Relaxed structures from a DFT study of an N dangling bond (backed by two Si) near the interface of SiO2 on Si3N4 (model 2)

They can include metastable forms and reference structures, such as a clean host or a free molecule. Learned potentials proposed many of the starting structures, and made any amorphous part.

A periodic cell (H16N81O72Si94, net moment 1 μB), relaxed in r2SCAN:
263
Lattice="11.3 0 0 0 11.3 0 -0.2279 0.9257 25.4412" pbc="T T T"
Si 1.515 0.647 0.138
O 9.864 2.127 0.093
O 3.086 3.392 0.116
O 10.493 9.235 0.128
H 2.428 9.167 0.68
N 7.178 5.213 0.803
O 10.656 6.532 0.809
Si 8.709 1.275 0.893
N 2.072 5.828 0.855
O 2.908 0.935 0.968
N 0.331 0.143 1.242
H 2.509 6.687 1.179
N 6.912 8.272 1.175
N 7.349 2.353 1.341
Si 0.229 9.69 1.3
Si 3.089 2.479 1.462
N 1.837 9.085 1.5
N 9.592 4.221 1.566
Si 7.369 6.675 1.648
Si 7.875 3.961 1.793
H 5.664 0.444 1.901
N 1.565 3.008 2.211
Si 1.724 4.821 2.207
Si 10.19 5.748 2.176
Si 6.009 1.794 2.384
N 9.216 0.837 2.504
N 4.486 2.74 2.475
H 5.157 6.051 2.486
Si 5.91 8.407 2.549
N 5.937 6.677 2.628
Si 10.804 0.185 2.769
N 8.758 6.55 2.771
N 10.807 9.76 2.842
N 4.323 8.886 2.926
N 0.368 5.566 3.043
Si 2.687 9.31 3.004
H 10.103 9.137 3.205
H 2.694 0.378 3.256
N 7.482 4.286 3.476
N 2.765 4.899 3.567
N 2.835 10.856 3.817
Si 1.104 2.451 3.882
Si 3.799 3.534 3.927
Si 8.457 1.236 4.002
N 6.794 1.758 3.961
N 0.278 0.942 4.108
N 6.48 8.954 4.119
Si 8.172 5.692 4.17
N 1.962 8.285 4.186
H 0.995 8.579 4.316
Si 1.221 5.087 4.488
N 2.666 2.417 4.588
Si 4.81 8.793 4.609
Si 6.71 3.354 4.718
N 0.351 3.641 4.899
N 9.186 2.451 5.05
N 5.051 3.771 5.067
N 9.57 5.466 5.205
N 7.024 6.436 5.226
N 4.251 7.214 5.198
N 8.843 11.27 5.191
Si 7.32 8.141 5.352
Si 2.592 7.427 5.508
N 9.002 8.246 5.54
Si 3.35 11.145 5.455
Si 10.081 3.845 5.614
Si 0.421 0.274 5.777
N 1.762 5.918 5.812
N 4.252 9.786 5.861
N 11.202 9.91 5.933
Si 9.459 9.852 5.965
Si 5.538 6.708 6.149
N 4.279 1.117 6.208
Si 2.842 2.038 6.237
N 1.974 0.508 6.34
Si 9.209 1.275 6.292
N 7.357 3.809 6.271
Si 9.572 6.788 6.388
N 6.248 8.233 6.721
Si 4.861 3.869 6.824
N 10.768 1.166 6.92
N 2.07 8.037 7.07
Si 0.526 8.817 7.149
N 3.187 3.483 7.159
N 11.017 7.22 7.168
Si 5.323 9.586 7.234
N 5.464 5.467 7.31
Si 1.267 6.464 7.334
N 10.179 3.817 7.423
Si 7.212 5.183 7.37
N 8.795 10.04 7.538
N 6.136 11.068 7.501
N 8.204 1.447 7.646
Si 5.03 1.074 7.727
Si 7.299 2.857 7.741
N 8.585 6.184 7.661
N 5.628 2.658 7.833
Si 10.842 2.376 8.136
Si 7.695 11.172 8.139
H 9.066 9.336 8.215
N 1.134 2.648 8.638
Si 2.368 3.801 8.615
Si 9.282 4.842 8.58
N 0.13 9.536 8.618
H 11.135 10.502 8.573
N 1.821 5.484 8.674
N 4.618 9.369 8.741
N 7.714 4.146 8.759
H 4.143 8.478 8.942
N 4.269 0.806 9.296
H 7.699 11.016 9.563
N 10.365 1.908 9.831
N 10.101 5.253 10.024
Si 4.497 10.526 9.966
N 3.224 3.433 10.144
Si 2.205 6.408 10.07
N 3.695 7.276 10.064
Si 0.725 2.165 10.247
Si 0.023 8.835 10.163
H 4.575 6.837 10.302
N 1.357 7.839 10.42
Si 3.576 1.778 10.529
N 9.753 8.122 10.598
H 7.068 8.425 10.595
N 1.951 1.153 10.808
N 3.078 10.075 10.938
Si 9.639 6.516 11.07
Si 2.894 8.406 11.117
N 7.845 1.579 11.239
N 0.224 10.183 11.168
N 5.754 10.716 11.167
N 0.717 3.525 11.258
Si 9.503 1.997 11.378
H 7.237 2.377 11.385
Si 8.27 8.672 11.387
N 8.603 10.344 11.448
Si 2.297 3.982 11.528
Si 10.71 4.516 11.521
N 2.252 5.629 11.6
O 8.06 6.314 11.616
Si 1.714 10.964 11.558
Si 7.286 11.36 11.747
Si 10.143 10.645 12.032
N 4.418 1.62 12.119
N 9.523 3.512 12.192
N 10.441 0.994 12.428
O 4.644 5.37 12.422
N 10.725 6.048 12.354
Si 5.105 11.376 12.608
N 3.247 7.878 12.704
Si 3.267 6.196 12.848
O 2.678 3.394 12.975
O 7.042 3.935 12.956
N 8.173 8.26 13.107
Si 7.81 6.586 13.267
N 1.558 11.223 13.304
Si 5.737 4.763 13.442
H 3.592 8.524 13.396
N 6.64 11.406 13.398
Si 3.927 2.549 13.515
Si 8.579 3.9 13.549
O 4.068 10.522 13.488
N 10.302 10.16 13.676
Si -0.051 11.591 13.826
O 6.374 6.194 13.949
N 8.874 5.502 14.129
Si 10.41 6.286 14.07
O 4.947 3.59 14.259
Si 9.182 9.059 14.283
Si 2.898 11.286 14.326
O 2.895 5.773 14.369
O 3.457 1.488 14.632
O 8.768 2.803 14.738
O 10.091 7.76 14.738
O 0.321 5.696 14.959
Si 6.927 11.005 15.05
O 0.082 0.918 15.283
O 8.17 9.931 15.259
Si 1.821 5.556 15.558
O 5.607 10.319 15.717
O 2.878 10.541 15.753
O 7.14 1.097 15.895
Si 8.28 2.211 16.179
O 1.885 4.053 16.163
Si 4.249 10.14 16.563
O 2.18 6.647 16.699
Si 10.973 0.879 16.855
O 9.427 1.337 16.939
O 4.045 8.587 16.929
O 7.822 3.506 17.072
O 3.038 2.013 17.332
Si 1.796 3.031 17.411
O 9.012 5.953 17.407
O 0.473 2.112 17.504
O 10.672 8.084 17.53
O 0.059 10.712 17.479
Si 2.959 7.662 17.693
O 4.328 11.059 17.887
Si 7.899 4.876 17.959
O 6.409 5.552 18.079
Si 0.245 9.269 18.245
Si 10.109 6.762 18.303
O 1.797 8.678 18.325
Si 3.757 1.138 18.475
O 0.098 5.862 18.738
O 3.945 6.77 18.671
O 1.819 3.872 18.785
O 4.954 2.059 19.051
Si 5.262 5.941 19.191
O 8.482 4.553 19.433
O 2.705 0.823 19.686
Si 0.849 4.779 19.697
O 9.402 7.286 19.672
O 10.851 9.468 19.723
O 4.699 4.564 19.842
O 8.784 2.105 20.109
Si 4.955 3.058 20.327
O 10.939 3.859 20.317
Si 9.335 3.63 20.441
O 6.023 6.74 20.393
Si 9.872 8.506 20.627
O 1.889 5.454 20.742
O 6.437 11.741 20.768
Si 7.485 1.666 20.986
O 6.437 2.935 20.994
Si 2.936 1.142 21.264
O 3.741 2.579 21.326
O 8.526 9.159 21.256
O 10.789 7.94 21.837
O 3.973 11.329 21.854
O 8.932 3.999 21.961
Si 5.914 6.495 22.002
O 1.52 1.105 22.058
Si 2.664 6.034 22.065
Si 5.564 11.296 22.105
O 4.288 6.244 22.208
O 2.114 7.548 22.182
O 8.169 1.296 22.416
O 6.097 9.823 22.367
Si 7.522 9.089 22.549
O 1.11 9.923 22.547
O 6.635 5.177 22.573
Si 0.815 8.351 22.666
O 6.89 7.595 22.75
Si 0.782 11.391 23.12
Si 7.91 4.393 23.153
O 2.131 5.035 23.222
O 5.878 0.905 23.434
O 10.475 11.523 23.393
O 8.385 9.8 23.748
Si 7.339 1.539 23.792
O 7.233 3.138 23.925
O 0.567 7.992 24.208
O 8.811 5.179 24.26
O 1.03 2.82 24.55
Si 9.34 10.932 24.466
Si 1.548 4.368 24.565
O 1.512 11.604 24.567
N 0.13 5.258 25.035
N 8.251 12.198 25.115
H 7.202 6.073 25.269
Si 9.859 4.654 25.436
Si 0.408 6.937 25.39

A periodic cell (H16N81O72Si94, charge +1), relaxed in r2SCAN:
263
Lattice="11.3 0 0 0 11.3 0 -0.2279 0.9257 25.4412" pbc="T T T"
Si 1.511 0.633 0.139
O 9.866 2.104 0.115
O 3.091 3.394 0.138
H 6.519 4.952 0.101
O 10.469 9.221 0.142
H 2.422 9.18 0.69
N 7.266 5.112 0.762
O 10.65 6.503 0.805
Si 8.711 1.237 0.892
N 2.074 5.857 0.877
O 2.902 0.921 0.977
N 6.558 7.972 1.111
N 0.323 0.135 1.246
H 2.375 6.753 1.261
Si 0.216 9.685 1.298
N 7.337 2.304 1.355
Si 3.081 2.462 1.473
N 1.826 9.079 1.505
N 9.606 4.186 1.587
Si 7.466 6.557 1.567
Si 7.908 3.876 1.811
H 5.071 6.363 1.846
H 5.652 0.407 1.937
N 1.563 3 2.22
Si 1.729 4.813 2.207
Si 10.216 5.708 2.169
N 5.875 6.835 2.256
Si 5.996 1.764 2.411
N 9.208 0.812 2.513
N 4.484 2.722 2.484
Si 5.843 8.559 2.562
N 8.738 6.522 2.724
Si 10.804 0.18 2.778
N 10.818 9.756 2.851
N 4.277 8.919 2.953
Si 2.629 9.336 3.026
N 0.373 5.566 3.051
H 2.619 0.398 3.299
H 10.162 9.119 3.273
N 7.479 4.261 3.476
N 2.767 4.892 3.57
N 2.811 10.871 3.834
Si 1.097 2.449 3.892
Si 3.796 3.524 3.936
Si 8.454 1.218 4.012
N 6.787 1.739 3.98
N 0.27 0.941 4.116
N 6.48 8.979 4.074
Si 8.164 5.662 4.168
N 1.94 8.286 4.198
H 0.979 8.586 4.358
Si 1.226 5.076 4.495
N 2.656 2.419 4.601
Si 4.792 8.793 4.646
Si 6.71 3.335 4.738
N 0.339 3.641 4.899
N 9.172 2.444 5.054
N 5.054 3.767 5.07
N 6.98 6.465 5.101
N 9.557 5.463 5.188
N 4.239 7.207 5.17
N 8.833 11.259 5.2
Si 7.329 8.14 5.308
Si 2.578 7.419 5.512
N 9.003 8.241 5.51
Si 3.335 11.157 5.472
Si 10.072 3.836 5.619
Si 0.412 0.274 5.79
N 1.761 5.909 5.817
N 4.239 9.793 5.873
N 11.198 9.905 5.935
Si 9.456 9.846 5.975
Si 5.542 6.693 6.105
N 4.268 1.122 6.218
Si 9.199 1.267 6.302
Si 2.831 2.043 6.256
N 7.357 3.814 6.284
N 1.963 0.512 6.355
Si 9.565 6.784 6.382
N 6.233 8.242 6.644
Si 4.856 3.864 6.827
N 10.758 1.167 6.923
N 2.064 8.031 7.069
N 3.186 3.492 7.163
N 11.011 7.211 7.159
Si 0.52 8.811 7.156
Si 5.328 9.587 7.24
N 5.47 5.477 7.289
Si 1.264 6.454 7.343
N 10.17 3.818 7.421
Si 7.197 5.163 7.421
N 8.783 10.02 7.541
N 6.139 11.07 7.481
N 8.563 6.18 7.643
Si 5.028 1.071 7.736
N 8.2 1.44 7.657
N 5.626 2.659 7.834
Si 7.299 2.847 7.755
Si 10.839 2.376 8.145
Si 7.69 11.161 8.147
H 9.114 9.366 8.241
N 1.136 2.643 8.63
Si 2.367 3.798 8.627
Si 9.285 4.845 8.586
N 0.113 9.522 8.62
H 11.171 10.504 8.592
N 1.819 5.481 8.679
N 7.714 4.139 8.777
N 4.662 9.347 8.755
H 4.195 8.45 8.97
N 4.277 0.794 9.297
H 7.688 10.999 9.568
N 10.365 1.91 9.828
N 10.102 5.258 10.02
Si 4.512 10.515 9.978
N 3.228 3.426 10.143
Si 2.208 6.404 10.078
N 3.702 7.268 10.065
Si 0.727 2.159 10.249
Si 0.022 8.827 10.174
H 4.57 6.821 10.331
N 1.362 7.835 10.418
Si 3.581 1.77 10.535
N 9.754 8.119 10.598
H 7.071 8.423 10.596
N 1.955 1.146 10.801
N 3.083 10.068 10.931
Si 9.639 6.515 11.078
Si 2.899 8.4 11.121
N 7.847 1.577 11.238
N 0.721 3.527 11.246
N 0.229 10.18 11.165
N 5.763 10.712 11.174
Si 9.504 1.995 11.383
H 7.241 2.373 11.407
Si 8.271 8.672 11.392
N 8.609 10.344 11.444
Si 2.301 3.978 11.532
Si 10.715 4.514 11.524
N 2.257 5.624 11.603
O 8.061 6.311 11.618
Si 1.72 10.959 11.561
Si 7.293 11.358 11.76
Si 10.148 10.644 12.032
N 4.422 1.614 12.119
N 9.525 3.512 12.189
N 10.453 0.994 12.421
O 4.646 5.364 12.421
N 10.73 6.046 12.353
Si 5.111 11.371 12.616
N 3.253 7.873 12.704
Si 3.273 6.191 12.855
O 2.677 3.383 12.976
O 7.046 3.933 12.955
N 8.177 8.259 13.109
Si 7.811 6.585 13.272
N 1.564 11.218 13.302
Si 5.741 4.758 13.444
H 3.596 8.52 13.398
N 6.644 11.404 13.404
Si 3.929 2.543 13.519
O 4.07 10.515 13.486
Si 8.582 3.898 13.552
N 10.302 10.162 13.675
Si -0.044 11.59 13.828
O 6.375 6.191 13.95
N 8.878 5.5 14.128
Si 10.414 6.283 14.075
O 4.95 3.585 14.258
Si 9.186 9.058 14.286
Si 2.902 11.278 14.329
O 2.899 5.767 14.373
O 3.463 1.48 14.633
O 8.773 2.796 14.734
O 10.098 7.759 14.736
O 0.327 5.69 14.957
Si 6.93 11.001 15.059
O 0.091 0.915 15.283
O 8.175 9.927 15.262
Si 1.824 5.549 15.562
O 5.609 10.315 15.72
O 2.881 10.532 15.754
O 7.142 1.094 15.898
Si 8.285 2.206 16.177
O 1.889 4.046 16.163
Si 4.252 10.132 16.567
O 2.181 6.641 16.704
Si 10.978 0.875 16.856
O 9.432 1.333 16.936
O 4.048 8.579 16.933
O 7.826 3.504 17.065
O 3.042 2.011 17.34
Si 1.798 3.027 17.413
O 9.009 5.953 17.405
O 0.477 2.106 17.507
O 10.672 8.082 17.532
O 0.063 10.708 17.478
Si 2.96 7.657 17.696
O 4.327 11.051 17.892
Si 7.897 4.872 17.951
O 6.403 5.542 18.072
Si 0.248 9.266 18.244
Si 10.103 6.763 18.303
O 1.799 8.673 18.329
Si 3.757 1.129 18.479
O 3.944 6.764 18.679
O 1.815 3.871 18.786
O 0.089 5.864 18.751
O 4.955 2.045 19.065
Si 5.26 5.929 19.185
O 8.476 4.549 19.428
O 2.705 0.814 19.692
Si 0.841 4.773 19.697
O 9.388 7.292 19.67
O 10.855 9.467 19.725
O 4.695 4.556 19.844
O 8.777 2.1 20.112
Si 4.949 3.051 20.332
O 10.933 3.853 20.32
Si 9.328 3.627 20.435
O 6.031 6.717 20.392
Si 9.871 8.507 20.621
O 1.882 5.44 20.752
O 6.436 11.736 20.782
Si 7.48 1.666 20.99
O 6.428 2.93 21.012
Si 2.933 1.138 21.266
O 3.734 2.577 21.334
O 8.533 9.17 21.267
O 10.785 7.933 21.834
O 3.968 11.329 21.871
O 8.915 3.995 21.954
Si 5.918 6.481 21.997
O 1.517 1.097 22.069
Si 2.668 6.022 22.06
Si 5.559 11.3 22.114
O 4.292 6.234 22.215
O 2.116 7.535 22.193
O 8.168 1.293 22.425
O 6.096 9.831 22.395
Si 7.517 9.084 22.543
O 6.631 5.178 22.618
O 1.112 9.908 22.555
O 6.881 7.594 22.742
Si 0.812 8.336 22.659
Si 0.783 11.376 23.117
Si 7.924 4.399 23.164
O 2.147 5.028 23.235
O 5.872 0.913 23.448
O 10.472 11.502 23.396
Si 7.335 1.544 23.793
O 8.367 9.772 23.776
O 7.254 3.142 23.954
O 8.873 5.159 24.245
O 0.554 7.976 24.205
Si 9.336 10.915 24.456
O 1.041 2.809 24.555
Si 1.563 4.353 24.565
O 1.499 11.585 24.577
N 0.154 5.238 25.063
N 8.238 12.171 25.121
Si 9.873 4.631 25.431
Si 0.414 6.921 25.383

A periodic cell (H16N81O72Si94, charge +1), relaxed in HSE06:
263
Lattice="11.3 0 0 0 11.3 0 -0.2279 0.9257 25.4412" pbc="T T T"
Si 1.518 0.651 0.146
O 9.864 2.116 0.122
H 6.5 4.949 0.128
O 10.477 9.246 0.146
O 3.093 3.412 0.157
H 2.434 9.208 0.698
N 7.264 5.11 0.766
O 10.647 6.509 0.82
Si 8.714 1.248 0.898
N 2.068 5.862 0.889
O 2.91 0.935 0.978
N 6.552 7.957 1.132
N 0.333 0.154 1.254
H 2.378 6.754 1.271
Si 0.228 9.708 1.298
N 7.34 2.308 1.363
Si 3.087 2.471 1.483
N 1.836 9.099 1.509
N 9.6 4.191 1.59
Si 7.463 6.548 1.58
Si 7.907 3.881 1.817
H 5.059 6.377 1.81
H 5.65 0.418 1.938
N 1.568 2.999 2.23
Si 1.723 4.807 2.209
Si 10.213 5.706 2.176
N 5.862 6.846 2.221
Si 6 1.771 2.415
N 9.213 0.822 2.514
N 4.488 2.726 2.49
Si 5.84 8.556 2.572
N 8.733 6.517 2.733
Si 10.808 0.192 2.781
N 10.827 9.772 2.848
N 4.281 8.933 2.964
Si 2.633 9.348 3.032
N 0.37 5.553 3.055
H 2.643 0.405 3.307
H 10.176 9.131 3.268
N 7.478 4.263 3.479
N 2.76 4.886 3.574
N 2.812 10.877 3.844
Si 1.102 2.454 3.901
Si 3.794 3.523 3.938
Si 8.459 1.227 4.01
N 6.792 1.742 3.979
N 0.27 0.949 4.121
N 6.477 8.967 4.082
Si 8.164 5.657 4.177
N 1.942 8.3 4.201
H 0.991 8.62 4.376
Si 1.225 5.072 4.497
N 2.66 2.417 4.607
Si 6.71 3.334 4.735
Si 4.792 8.794 4.656
N 0.34 3.64 4.909
N 9.17 2.447 5.056
N 5.055 3.764 5.068
N 6.985 6.461 5.118
N 9.559 5.462 5.189
N 4.237 7.21 5.172
N 8.838 11.266 5.193
Si 7.329 8.136 5.316
Si 2.576 7.423 5.509
N 9.001 8.245 5.513
Si 3.332 11.159 5.48
Si 10.069 3.836 5.625
Si 0.411 0.28 5.789
N 1.76 5.916 5.812
N 4.238 9.796 5.882
N 11.198 9.909 5.933
Si 9.457 9.854 5.97
Si 5.538 6.693 6.106
N 4.266 1.12 6.224
Si 9.201 1.268 6.301
Si 2.833 2.046 6.261
N 7.355 3.816 6.277
N 1.962 0.518 6.356
Si 9.562 6.784 6.379
N 6.225 8.242 6.642
Si 4.862 3.86 6.822
N 10.759 1.17 6.923
N 2.056 8.032 7.063
Si 0.51 8.805 7.149
N 3.191 3.491 7.164
N 11.011 7.208 7.15
Si 5.329 9.591 7.243
N 5.47 5.474 7.282
Si 1.264 6.456 7.337
N 10.161 3.815 7.423
Si 7.197 5.167 7.405
N 8.786 10.037 7.531
N 6.141 11.072 7.487
N 8.565 6.178 7.638
Si 5.03 1.073 7.737
N 8.202 1.447 7.653
Si 7.302 2.853 7.747
N 5.632 2.658 7.828
Si 10.834 2.378 8.146
Si 7.694 11.171 8.144
H 9.176 9.431 8.242
N 1.134 2.648 8.624
Si 2.366 3.801 8.623
Si 9.277 4.845 8.582
N 0.089 9.506 8.613
H -0.077 10.502 8.602
N 1.822 5.484 8.673
N 7.707 4.147 8.765
N 4.67 9.35 8.758
H 4.204 8.456 8.976
N 4.278 0.796 9.294
H 7.707 11.013 9.568
N 10.373 1.917 9.828
N 10.092 5.254 10.02
Si 4.519 10.521 9.976
N 3.225 3.423 10.136
Si 2.216 6.407 10.07
N 3.707 7.272 10.059
Si 0.735 2.166 10.243
Si 0.026 8.82 10.172
H 4.572 6.825 10.328
N 1.37 7.837 10.414
Si 3.579 1.768 10.53
N 9.763 8.117 10.605
H 7.077 8.421 10.597
N 1.957 1.147 10.795
N 3.091 10.071 10.929
Si 9.642 6.514 11.079
Si 2.902 8.402 11.114
N 7.863 1.572 11.245
N 0.726 3.531 11.241
N 0.239 10.18 11.15
N 5.772 10.718 11.165
Si 9.518 1.99 11.384
H 7.26 2.37 11.415
Si 8.277 8.667 11.392
N 8.614 10.339 11.437
Si 2.307 3.98 11.521
Si 10.714 4.511 11.516
N 2.267 5.626 11.593
O 8.066 6.322 11.614
Si 1.725 10.96 11.556
Si 7.302 11.355 11.757
Si 10.156 10.638 12.018
N 4.423 1.611 12.108
N 9.537 3.505 12.193
N 10.733 6.04 12.345
N 10.468 0.985 12.411
O 4.655 5.375 12.418
Si 5.115 11.372 12.604
N 3.256 7.874 12.695
Si 3.279 6.194 12.847
O 7.06 3.946 12.943
O 2.691 3.389 12.961
N 8.184 8.257 13.105
Si 7.821 6.584 13.268
N 1.572 11.214 13.295
Si 5.751 4.763 13.432
H 3.607 8.522 13.382
N 6.646 11.402 13.395
Si 3.938 2.544 13.502
Si 8.591 3.905 13.548
O 4.079 10.515 13.477
N 10.312 10.153 13.656
Si -0.037 11.577 13.817
O 6.387 6.189 13.946
N 8.889 5.505 14.12
Si 10.423 6.288 14.065
O 4.964 3.582 14.233
Si 9.193 9.057 14.274
Si 2.914 11.281 14.316
O 2.902 5.771 14.363
O 3.469 1.484 14.615
O 8.773 2.815 14.737
O 10.105 7.762 14.723
O 0.338 5.706 14.947
Si 6.941 11.005 15.05
O 8.184 9.932 15.243
O 0.077 0.894 15.274
Si 1.832 5.566 15.556
O 5.623 10.324 15.72
O 2.9 10.542 15.743
O 7.164 1.097 15.884
Si 8.292 2.219 16.176
O 1.889 4.072 16.175
Si 4.265 10.149 16.564
O 2.195 6.664 16.687
Si 10.979 0.875 16.848
O 9.441 1.354 16.938
O 4.054 8.603 16.947
O 7.828 3.513 17.065
O 3.056 2.051 17.361
Si 1.796 3.046 17.417
O 9.004 5.964 17.422
O 0.495 2.101 17.481
O 10.665 8.087 17.544
O 0.056 10.712 17.48
Si 2.964 7.672 17.692
O 4.335 11.079 17.877
Si 7.895 4.878 17.956
O 6.403 5.545 18.079
Si 0.245 9.272 18.246
Si 10.093 6.776 18.321
O 1.794 8.678 18.322
Si 3.767 1.147 18.482
O 3.946 6.772 18.669
O 1.779 3.881 18.792
O 0.074 5.882 18.783
O 4.968 2.05 19.074
Si 5.255 5.933 19.184
O 8.476 4.551 19.428
O 2.723 0.815 19.696
Si 0.824 4.784 19.717
O 9.378 7.316 19.68
O 10.855 9.477 19.726
O 4.69 4.559 19.838
O 8.769 2.113 20.13
Si 4.949 3.059 20.336
O 10.92 3.865 20.343
Si 9.317 3.639 20.447
O 6.016 6.715 20.398
Si 9.869 8.528 20.626
O 1.873 5.435 20.773
O 6.436 11.753 20.803
Si 7.475 1.684 21.008
O 6.421 2.944 21.025
Si 2.941 1.141 21.269
O 3.734 2.581 21.333
O 8.534 9.19 21.275
O 10.783 7.958 21.838
O 3.975 11.342 21.887
O 8.893 4.015 21.958
Si 5.908 6.495 22.003
O 1.525 1.092 22.069
Si 2.661 6.031 22.073
Si 5.563 11.319 22.135
O 4.284 6.248 22.223
O 2.105 7.541 22.196
O 8.164 1.314 22.439
O 6.104 9.854 22.42
O 6.623 5.202 22.644
Si 7.52 9.101 22.55
O 1.116 9.912 22.586
O 6.872 7.616 22.731
Si 0.807 8.342 22.67
Si 0.787 11.385 23.126
Si 7.916 4.417 23.176
O 2.148 5.047 23.257
O 10.477 11.515 23.4
O 5.874 0.933 23.465
Si 7.335 1.563 23.806
O 8.376 9.787 23.781
O 7.252 3.159 23.968
O 8.879 5.167 24.248
O 0.544 7.964 24.208
Si 9.342 10.932 24.459
O 1.05 2.827 24.567
Si 1.567 4.37 24.585
O 1.498 11.605 24.585
N 0.154 5.244 25.087
N 8.243 12.186 25.126
Si 9.87 4.639 25.438
Si 0.409 6.926 25.398
